Relaxed crystal structures

RaMnPF (P4/nmm), relaxed in r2SCAN:
{"group": "P4/nmm", "origin": 2, "cell": {"a": 4.231, "c": 9.824}, "sites": [["Ra", "2c", 0.25, 0.25, 0.3291], ["Mn", "2a", 0.75, 0.25, 0], ["P", "2c", 0.25, 0.25, 0.8658], ["F", "2b", 0.75, 0.25, 0.5]]}

MgMnPF (P4/nmm), relaxed in r2SCAN:
{"group": "P4/nmm", "origin": 2, "cell": {"a": 3.741, "c": 8.02}, "sites": [["Mg", "2c", 0.25, 0.25, 0.3652], ["Mn", "2a", 0.75, 0.25, 0], ["P", "2c", 0.25, 0.25, 0.8163], ["F", "2b", 0.75, 0.25, 0.5]]}

BaMnPF (P4/nmm), relaxed in HSE06:
{"group": "P4/nmm", "origin": 2, "cell": {"a": 4.216, "c": 9.534}, "sites": [["Ba", "2c", 0.25, 0.25, 0.3353], ["Mn", "2a", 0.75, 0.25, 0], ["P", "2c", 0.25, 0.25, 0.854], ["F", "2b", 0.75, 0.25, 0.5]]}
